Relaxed point defects in Dy15H4F11O15 (Cm)

Each is one defect in a periodic cell, named by the atoms that it adds and removes. Nearby atoms may have rearranged, and its site needn't be the most stable one. Unless it was free, the lattice is the bulk crystal's, which may come from another functional.

Ca in place of one Dy atom (CaDy44F33H12O45, charge -1), loosely relaxed in r2SCAN:
135
Lattice="0 -11.3211 0 -9.8046 -5.6605 -0.0003 2.1795 0 -15.6217" pbc="T T T"
F -5.445 -13.208 -14.693
H -2.158 -11.325 -14.734
H -5.457 -5.679 -14.734
H 1.087 -5.649 -14.732
F 1.092 -1.887 -14.664
F 1.089 -9.451 -14.645
F -5.457 -9.426 -14.646
F -2.177 -7.548 -14.642
F -2.162 -3.771 -14.646
F -7.689 -13.176 -13.321
F -4.294 -11.282 -13.323
F -1.11 -9.459 -13.305
F -7.658 -9.444 -13.32
F -4.366 -7.517 -13.308
F -7.597 -5.686 -13.323
F -1.053 -5.669 -13.309
F -4.352 -3.846 -13.322
F -1.08 -1.854 -13.322
Ca -5.445 -13.21 -12.257
Dy -2.186 -11.333 -12.202
Dy -5.45 -9.449 -12.2
Dy 1.104 -9.432 -12.199
Dy -2.178 -7.549 -12.199
Dy 1.104 -5.665 -12.202
Dy -5.45 -5.649 -12.203
Dy -2.188 -3.767 -12.2
Dy 1.091 -1.889 -12.207
O -6.579 -15.159 -11.651
O -6.567 -11.253 -11.651
O 0.014 -11.323 -11.669
O -3.269 -9.421 -11.658
O -6.541 -7.558 -11.669
O -0.01 -7.557 -11.658
O -3.254 -5.667 -11.659
O -0.005 -3.763 -11.669
O -3.189 -13.216 -11.649
O -2.171 -11.306 -9.956
O -5.433 -5.676 -9.957
O 1.073 -5.666 -9.956
O 1.091 -1.89 -9.958
O -5.446 -13.21 -9.891
O -5.433 -9.425 -9.944
O 1.074 -9.431 -9.942
O -2.178 -7.55 -9.946
O -2.174 -3.792 -9.943
Dy -6.528 -15.082 -9.405
Dy -3.284 -13.209 -9.403
Dy -6.526 -11.335 -9.404
Dy 0.003 -11.32 -9.379
Dy -3.267 -9.433 -9.371
Dy -6.533 -7.55 -9.379
Dy -0.001 -7.549 -9.372
Dy -3.265 -5.664 -9.371
Dy -0.001 -3.775 -9.379
F -7.648 -13.205 -8.336
F -4.342 -11.305 -8.336
F -7.628 -9.436 -8.347
F -1.091 -9.437 -8.331
F -4.355 -7.547 -8.331
F -7.622 -5.667 -8.347
F -1.086 -5.666 -8.331
F -4.349 -3.798 -8.336
F -1.085 -1.885 -8.348
F -6.537 -15.095 -6.981
F -3.268 -13.212 -6.98
F -6.533 -11.323 -6.98
F 0.003 -11.323 -6.983
F -3.265 -9.427 -6.971
F -6.535 -7.552 -6.983
F -0.008 -7.552 -6.971
F -3.262 -5.67 -6.971
F -0.001 -3.774 -6.983
Dy -7.625 -13.211 -5.906
Dy -4.36 -11.325 -5.906
Dy -7.625 -9.44 -5.905
Dy -1.09 -9.436 -5.897
Dy -4.357 -7.551 -5.896
Dy -7.624 -5.661 -5.905
Dy -1.09 -5.665 -5.898
Dy -4.36 -3.775 -5.907
Dy -1.092 -1.89 -5.907
O -8.716 -15.098 -5.372
O -5.446 -13.209 -5.372
O -8.715 -11.323 -5.374
O -2.178 -11.324 -5.374
O -5.447 -9.437 -5.37
O -8.714 -7.549 -5.376
O -2.179 -7.549 -5.363
O -5.446 -5.663 -5.372
O -2.179 -3.777 -5.373
O -7.627 -13.215 -3.627
O -4.351 -11.321 -3.622
O -7.631 -9.431 -3.627
O -1.093 -9.434 -3.622
O -4.358 -7.555 -3.619
O -7.62 -5.661 -3.625
O -1.082 -5.659 -3.621
O -4.36 -3.773 -3.626
O -1.089 -1.895 -3.63
Dy -8.718 -15.098 -3.058
Dy -5.451 -13.206 -3.059
Dy -8.705 -11.327 -3.058
Dy -2.17 -11.328 -3.06
Dy -5.456 -9.443 -3.056
Dy -8.716 -7.543 -3.062
Dy -2.175 -7.543 -3.053
Dy -5.442 -5.661 -3.056
Dy -2.184 -3.778 -3.061
H -6.535 -15.098 -2.178
H -3.266 -13.209 -2.191
H -6.531 -11.322 -2.166
H -0.001 -11.325 -2.186
H -3.27 -9.431 -2.197
H -6.531 -7.551 -2.188
H 0.001 -7.549 -2.175
H -3.272 -5.665 -2.175
H 0.001 -3.77 -2.204
O -8.711 -15.112 -0.678
O -5.431 -13.198 -0.679
O -8.732 -11.316 -0.679
O -2.193 -11.321 -0.682
O -5.44 -9.446 -0.67
O -8.706 -7.539 -0.682
O -2.171 -7.541 -0.669
O -5.457 -5.661 -0.67
O -2.173 -3.786 -0.684
Dy -6.547 -15.101 -0.022
Dy -3.272 -13.195 -0.039
Dy -6.525 -11.328 -0.024
Dy -3.275 -9.449 -0.029
Dy -6.543 -7.535 -0.033
Dy 0.002 -7.535 -0.021
Dy -9.789 -5.662 -0.043
Dy -3.25 -5.66 -0.033
Dy -0.009 -3.787 -0.038

Ca in place of one Dy atom (CaDy44F33H12O45, charge +1), loosely relaxed in r2SCAN:
135
Lattice="0 -11.3211 0 -9.8046 -5.6605 -0.0003 2.1795 0 -15.6217" pbc="T T T"
Dy -1.097 -13.2 -15.506
F -5.409 -13.218 -14.659
H -2.147 -11.311 -14.666
F 1.079 -9.492 -14.667
F -5.433 -9.438 -14.655
H -5.438 -5.673 -14.731
H 1.069 -5.616 -14.737
F -2.171 -7.561 -14.648
F -2.166 -3.796 -14.609
F 1.109 -1.888 -14.614
F -7.64 -13.197 -13.323
F -4.318 -11.328 -13.295
F -7.625 -9.469 -13.307
F -1.088 -9.46 -13.295
F -4.369 -7.522 -13.303
F -7.571 -5.668 -13.297
F -1.048 -5.682 -13.301
F -4.371 -3.82 -13.3
F -1.091 -1.873 -13.276
Dy -5.437 -13.223 -12.211
Dy -2.175 -11.319 -12.202
Dy -5.44 -9.447 -12.213
Dy 1.1 -9.449 -12.201
Dy -2.166 -7.554 -12.21
Dy -5.439 -5.669 -12.199
Dy 1.094 -5.669 -12.218
Dy -2.174 -3.804 -12.191
Dy 1.114 -1.899 -12.186
O -6.532 -15.093 -11.667
O -3.258 -13.231 -11.68
O -6.526 -11.336 -11.685
O 0.016 -11.334 -11.671
O -3.263 -9.428 -11.679
O -6.524 -7.568 -11.658
O 0.011 -7.567 -11.67
O -3.256 -5.676 -11.662
O 0.007 -3.774 -11.675
O -5.433 -13.216 -9.965
O -2.177 -11.328 -9.967
O -5.433 -9.455 -9.961
O 1.103 -9.455 -9.956
O -2.166 -7.556 -9.961
O -5.445 -5.669 -9.961
O 1.095 -5.669 -9.978
O -2.167 -3.795 -9.957
O 1.104 -1.893 -9.954
Dy -6.524 -15.1 -9.368
Dy -3.252 -13.235 -9.399
Dy -6.541 -11.332 -9.402
Dy 0.008 -11.335 -9.374
Dy -3.256 -9.428 -9.395
Dy -6.523 -7.564 -9.37
Dy 0.014 -7.561 -9.387
Dy -3.263 -5.673 -9.364
Dy 0.013 -3.78 -9.375
F -7.619 -13.213 -8.363
F -7.619 -9.438 -8.365
F -1.079 -9.444 -8.359
F -4.357 -7.555 -8.354
F -1.072 -5.674 -8.351
F -4.343 -3.783 -8.353
F -1.081 -1.899 -8.365
F -4.346 -11.345 -8.345
F -7.62 -5.693 -8.319
F -6.514 -15.099 -6.983
F -3.23 -13.225 -7.01
F -6.539 -11.301 -7.026
F -0.05 -11.345 -6.975
F -3.268 -9.44 -7.022
F 0.007 -7.565 -6.99
F -3.265 -5.68 -6.981
F 0.018 -3.769 -6.996
F -6.503 -7.615 -6.938
Dy -4.363 -11.364 -6.056
Dy -7.623 -13.22 -5.911
Dy -7.619 -9.453 -5.895
Dy -1.08 -9.435 -5.932
Dy -4.344 -7.57 -5.887
Dy -7.618 -5.681 -5.9
Dy -1.072 -5.681 -5.937
Dy -4.346 -3.773 -5.877
Dy -1.102 -1.898 -5.897
O -8.706 -15.136 -5.404
O -5.421 -13.165 -5.405
O -8.705 -11.309 -5.394
O -8.742 -7.561 -5.359
O -2.178 -7.565 -5.378
O -5.437 -5.668 -5.368
O -2.145 -3.792 -5.39
O -2.256 -11.311 -5.318
O -5.376 -9.553 -5.281
O -7.746 -13.225 -3.686
O -1.033 -9.404 -3.66
O -1.071 -5.694 -3.655
O -7.618 -9.42 -3.632
O -4.355 -7.548 -3.622
O -7.615 -5.686 -3.618
O -4.276 -3.81 -3.606
O -1.144 -1.892 -3.57
Dy -8.684 -15.096 -3.068
Ca -5.602 -13.35 -3.08
O -4.248 -11.463 -3.146
Dy -8.703 -11.342 -3.067
Dy -1.996 -11.234 -3.062
Dy -8.714 -7.561 -3.056
Dy -2.163 -7.552 -3.057
Dy -5.427 -5.652 -3.059
Dy -2.129 -3.872 -3.1
Dy -5.487 -9.366 -3.022
H -6.564 -15.141 -2.196
H -4.414 -11.506 -2.197
H -6.583 -11.304 -2.204
H 0.023 -11.308 -2.192
H -3.197 -9.399 -2.201
H -6.523 -7.579 -2.197
H -0.004 -7.558 -2.179
H -3.226 -5.693 -2.198
H 0.014 -3.796 -2.211
O -8.699 -15.118 -0.66
O -5.339 -13.184 -0.673
O -2.232 -11.414 -0.742
O -8.727 -11.327 -0.658
O -5.41 -9.469 -0.678
O -8.703 -7.545 -0.678
O -2.165 -7.54 -0.651
O -5.44 -5.67 -0.67
O -2.221 -3.694 -0.741
Dy -6.519 -11.337 -0.033
Dy -3.26 -9.45 -0.03
Dy -6.533 -7.535 -0.021
Dy 0.002 -7.542 -0.039
Dy -9.758 -5.675 -0.022
Dy -3.246 -5.659 -0.045
Dy -6.525 -3.796 -0.038
Dy -0.008 -3.789 -0.048

Ca in place of one Dy atom (CaDy119F88H32O120, atomic moments summing to 0.7 μB), relaxed in r2SCAN:
360
Lattice="-13.0727 -11.3211 -0.0004 13.0727 -11.3211 0.0004 10.8932 0 15.6222" pbc="T T T"
Dy 3.265 -9.443 0.002
H -1.091 -16.98 0.919
H 5.446 -16.982 0.92
H -10.893 -11.323 0.92
H -4.357 -11.317 0.923
H 2.181 -11.32 0.933
H 8.711 -11.317 0.916
H -1.083 -5.663 0.913
H 5.449 -5.657 0.935
F -1.089 -20.756 0.987
F 2.177 -18.868 0.987
F -4.361 -15.099 0.984
F 2.178 -15.093 0.986
F 8.714 -15.099 0.99
F -7.626 -13.211 0.984
F -1.086 -13.205 0.986
F 5.443 -13.199 0.98
F 5.46 -9.455 1.005
F -7.626 -9.434 0.987
F -1.078 -9.434 0.98
F -4.362 -7.547 0.988
F 2.159 -7.546 1.004
F 8.718 -7.548 0.993
F 2.177 -3.773 0.991
F -1.087 -1.888 0.987
F 3.252 -20.783 2.329
F -0.018 -18.839 2.328
F -3.234 -16.98 2.329
F 3.302 -16.98 2.327
F -6.55 -15.121 2.332
F -0.017 -15.123 2.327
F 6.517 -15.119 2.327
F -3.284 -13.181 2.327
F 3.254 -13.181 2.33
F 9.788 -13.178 2.327
F -6.504 -11.322 2.329
F 0.034 -11.319 2.329
F 6.576 -11.33 2.338
F 13.107 -11.321 2.329
F -3.279 -9.46 2.326
F 3.255 -9.458 2.334
F 9.789 -9.465 2.33
F -6.553 -7.518 2.328
F -0.025 -7.518 2.333
F 6.521 -7.521 2.331
F -3.23 -5.662 2.327
F 3.301 -5.661 2.331
F -0.018 -3.804 2.328
F 3.254 -1.858 2.33
Dy 2.179 -18.868 3.42
Dy -1.089 -16.982 3.416
Dy 5.447 -16.982 3.415
Dy -4.358 -15.095 3.419
Dy 2.179 -15.096 3.42
Dy 8.716 -15.096 3.419
Dy -7.626 -13.207 3.42
Dy -1.09 -13.207 3.418
Dy 5.448 -13.209 3.421
Dy 11.984 -13.209 3.419
Dy -4.358 -11.32 3.413
Dy 2.178 -11.323 3.418
Dy 8.716 -11.323 3.418
Dy 15.252 -11.32 3.416
Dy -7.626 -9.433 3.419
Dy -1.089 -9.432 3.42
Dy 5.451 -9.435 3.425
Dy 11.984 -9.435 3.42
Dy -4.356 -7.547 3.417
Dy 2.177 -7.544 3.425
Dy 8.718 -7.548 3.421
Dy -1.089 -5.661 3.417
Dy 5.449 -5.66 3.419
Dy 2.179 -3.773 3.42
O 1.085 -20.747 3.955
O 4.353 -18.876 3.955
O 1.099 -16.981 3.954
O 7.636 -16.982 3.953
O -2.183 -15.086 3.955
O 4.353 -15.088 3.957
O 10.889 -15.087 3.956
O -5.451 -13.215 3.955
O 1.084 -13.217 3.955
O 7.623 -13.22 3.959
O -8.706 -11.32 3.956
O -2.17 -11.32 3.954
O 4.367 -11.321 3.957
O 10.904 -11.323 3.956
O -5.451 -9.425 3.952
O 1.087 -9.426 3.956
O 7.623 -9.426 3.958
O -2.184 -7.555 3.958
O 4.354 -7.555 3.96
O 10.891 -7.556 3.957
O 1.099 -5.659 3.958
O 7.636 -5.662 3.957
O 4.354 -3.766 3.957
O 1.085 -1.895 3.954
O 5.447 -20.755 5.669
O 2.177 -18.868 5.668
O -1.091 -16.981 5.657
O 5.448 -16.982 5.656
O -4.359 -15.094 5.668
O 2.177 -15.094 5.669
O 8.715 -15.097 5.669
O -1.092 -13.205 5.666
O 5.445 -13.209 5.67
O 11.982 -13.21 5.668
O -4.359 -11.319 5.654
O 2.177 -11.321 5.658
O 8.714 -11.323 5.657
O 15.25 -11.321 5.657
O -1.09 -9.433 5.668
O 5.446 -9.435 5.673
O 11.982 -9.436 5.67
O -4.357 -7.547 5.667
O 2.176 -7.546 5.673
O 8.715 -7.548 5.672
O -1.09 -5.661 5.657
O 5.447 -5.66 5.66
O 2.178 -3.773 5.67
O 5.446 -1.886 5.669
Dy -2.18 -15.092 6.25
Dy -5.448 -13.208 6.25
Dy -2.179 -11.32 6.25
Dy -5.448 -9.432 6.249
Dy 4.355 -18.869 6.254
Dy 1.09 -16.982 6.254
Dy 7.627 -16.983 6.25
Dy 4.355 -15.096 6.253
Dy 10.892 -15.094 6.252
Dy 1.086 -13.209 6.251
Dy 7.625 -13.211 6.251
Dy 14.159 -13.209 6.25
Dy 4.357 -11.322 6.253
Dy 10.895 -11.324 6.25
Dy 17.43 -11.319 6.253
Dy 1.087 -9.433 6.253
Dy 7.625 -9.434 6.253
Dy 14.161 -9.432 6.254
Dy -2.18 -7.548 6.252
Dy 4.356 -7.549 6.254
Dy 10.895 -7.549 6.254
Dy 1.089 -5.659 6.254
Dy 7.627 -5.66 6.252
Dy 4.356 -3.772 6.252
F 3.265 -20.758 7.267
F 6.543 -18.866 7.264
F 3.272 -16.982 7.266
F 9.813 -16.98 7.271
F -0.008 -15.09 7.263
F 6.536 -15.098 7.268
F 13.068 -15.1 7.27
F -3.271 -13.201 7.267
F 3.264 -13.203 7.268
F 9.801 -13.209 7.268
F -6.531 -11.321 7.267
F 0 -11.318 7.268
F 6.539 -11.323 7.269
F 13.071 -11.329 7.266
F -3.267 -9.437 7.269
F 3.264 -9.437 7.271
F 9.8 -9.441 7.269
F -0.004 -7.544 7.273
F 6.534 -7.544 7.27
F 13.07 -7.545 7.268
F 3.27 -5.66 7.271
F 9.807 -5.658 7.269
F 6.535 -3.775 7.269
F 3.265 -1.885 7.268
F 7.631 -20.755 8.63
F 4.38 -18.87 8.623
F 1.081 -16.964 8.622
F 7.638 -16.98 8.628
F -2.184 -15.087 8.628
F 4.361 -15.087 8.63
F 10.897 -15.086 8.639
F 1.083 -13.202 8.628
F 7.628 -13.208 8.633
F 14.157 -13.216 8.629
F -2.175 -11.323 8.636
F 4.36 -11.319 8.632
F 10.892 -11.329 8.628
F 17.436 -11.325 8.63
F 1.086 -9.432 8.635
F 7.621 -9.433 8.632
F 14.15 -9.449 8.625
F 10.888 -7.55 8.63
F -2.182 -7.549 8.637
F 4.356 -7.549 8.634
F 1.089 -5.66 8.636
F 7.626 -5.66 8.632
F 4.358 -3.773 8.632
F 7.627 -1.889 8.632
Dy 6.535 -18.869 9.717
Dy 3.266 -16.987 9.727
Dy 9.804 -16.981 9.726
Dy 0.001 -15.098 9.717
Dy 6.538 -15.093 9.717
Dy 13.073 -15.092 9.727
Dy -3.268 -13.209 9.723
Dy 3.268 -13.208 9.717
Dy 9.807 -13.205 9.725
Dy 16.343 -13.21 9.714
Dy -0.001 -11.323 9.726
Dy 6.535 -11.32 9.722
Dy 13.075 -11.316 9.718
Dy 19.608 -11.321 9.72
Dy -3.269 -9.434 9.724
Dy 3.266 -9.434 9.723
Dy 9.801 -9.433 9.713
Dy 16.334 -9.423 9.728
Dy -0.002 -7.547 9.725
Dy 6.534 -7.547 9.722
Dy 13.086 -7.549 9.729
Dy 3.267 -5.661 9.723
Dy 9.806 -5.662 9.719
Dy 6.538 -3.775 9.722
O 5.455 -20.755 10.243
O 5.464 -16.982 10.238
O 2.171 -15.083 10.239
O 5.448 -13.205 10.249
O -4.358 -11.321 10.25
O 2.178 -11.321 10.249
O 8.714 -11.321 10.249
O 15.246 -11.333 10.239
O 11.974 -9.447 10.241
O 8.711 -7.547 10.248
O 15.254 -7.544 10.186
O 5.445 -5.66 10.249
O 11.98 -5.654 10.242
O 5.449 -1.89 10.249
O 8.712 -18.868 10.256
O 11.983 -16.98 10.252
O 8.718 -15.093 10.252
O 15.252 -15.095 10.251
O -1.088 -13.212 10.255
O 11.989 -13.197 10.262
O -1.09 -9.435 10.253
O 5.445 -9.434 10.251
O 2.177 -7.547 10.251
O 8.717 -3.775 10.25
O 9.803 -20.755 11.996
O 6.527 -18.869 12.002
O 9.803 -16.981 11.999
O 3.313 -16.905 11.975
O 0.002 -15.104 12.001
O 6.538 -15.086 11.993
O 13.071 -15.093 11.998
O 3.272 -13.202 11.992
O 9.806 -13.206 11.997
O 16.348 -13.217 11.99
O -0.001 -11.322 11.999
O 6.535 -11.318 11.997
O 13.083 -11.302 12.016
O 19.609 -11.327 11.997
O 16.373 -9.502 11.983
O 3.265 -9.434 11.996
O 9.791 -9.432 11.99
O 12.997 -7.554 11.982
O -0.002 -7.547 11.998
O 6.531 -7.547 11.995
O 3.266 -5.661 11.997
O 9.799 -5.664 11.995
O 6.537 -3.778 11.995
O 9.804 -1.887 11.995
Dy 5.447 -16.965 12.55
Dy 2.191 -15.088 12.55
Dy 15.275 -11.339 12.548
Dy 11.955 -9.422 12.548
Ca 15.263 -7.526 12.547
Dy 8.711 -18.869 12.565
Dy 11.982 -16.981 12.565
Dy 8.715 -15.093 12.563
Dy 15.25 -15.098 12.563
Dy -1.089 -13.212 12.565
Dy 5.447 -13.203 12.562
Dy 11.985 -13.204 12.569
Dy 18.525 -13.215 12.563
Dy 2.178 -11.321 12.563
Dy 8.712 -11.322 12.562
Dy 21.788 -11.322 12.564
Dy -1.092 -9.435 12.564
Dy 5.443 -9.433 12.563
Dy 18.516 -9.445 12.555
Dy 2.177 -7.548 12.564
Dy 8.706 -7.545 12.562
Dy 5.445 -5.661 12.562
Dy 11.975 -5.67 12.554
Dy 8.716 -3.774 12.562
H 7.633 -20.755 13.434
H 10.893 -18.872 13.432
H 7.624 -16.976 13.438
H 14.156 -16.982 13.432
H 4.371 -15.069 13.447
H 10.897 -15.086 13.433
H 17.43 -15.093 13.433
H 1.092 -13.208 13.437
H 7.628 -13.207 13.432
H 14.168 -13.218 13.434
H -2.184 -11.323 13.432
H 4.352 -11.318 13.433
H 10.882 -11.319 13.434
H 17.434 -11.343 13.447
H 1.09 -9.43 13.431
H 7.624 -9.43 13.432
H 14.177 -9.408 13.417
H 4.356 -7.551 13.432
H 10.872 -7.555 13.446
H 17.435 -7.553 13.431
H 7.618 -5.662 13.432
H 14.155 -5.659 13.432
H 10.889 -3.768 13.434
H 7.628 -1.894 13.433
O 15.23 -11.304 14.946
O 12.01 -9.443 14.947
O 11.987 -20.764 14.953
O 8.718 -18.859 14.953
O 5.426 -16.989 14.955
O 11.971 -16.98 14.952
O 2.181 -15.114 14.956
O 8.72 -15.102 14.954
O 15.255 -15.103 14.954
O 5.455 -13.193 14.956
O 11.99 -13.194 14.953
O 18.527 -13.204 14.956
O 2.167 -11.32 14.953
O 8.704 -11.319 14.953
O 21.776 -11.323 14.954
O 5.45 -9.442 14.952
O 18.522 -9.441 14.953
O 2.181 -7.538 14.952
O 8.714 -7.539 14.956
O 15.255 -7.543 15.032
O 5.433 -5.661 14.95
O 11.975 -5.662 14.951
O 8.718 -3.784 14.954
O 11.989 -1.878 14.952
Dy 10.884 -18.854 15.587
Dy 7.641 -16.982 15.586
Dy 14.177 -16.982 15.588
Dy 4.351 -15.104 15.584
Dy 10.884 -15.109 15.588
Dy 17.42 -15.111 15.587
Dy 1.08 -13.194 15.586
Dy 7.618 -13.191 15.586
Dy 14.153 -13.192 15.585
Dy 20.691 -13.197 15.587
Dy -2.163 -11.321 15.587
Dy 4.373 -11.319 15.587
Dy 10.911 -11.319 15.584
Dy 17.451 -11.323 15.588
Dy 1.08 -9.449 15.587
Dy 7.615 -9.448 15.586
Dy 20.69 -9.449 15.585
Dy 4.346 -7.532 15.586
Dy 10.881 -7.53 15.587
Dy 17.42 -7.535 15.598
Dy 7.638 -5.661 15.586
Dy 14.177 -5.663 15.597
Dy 10.885 -3.789 15.584
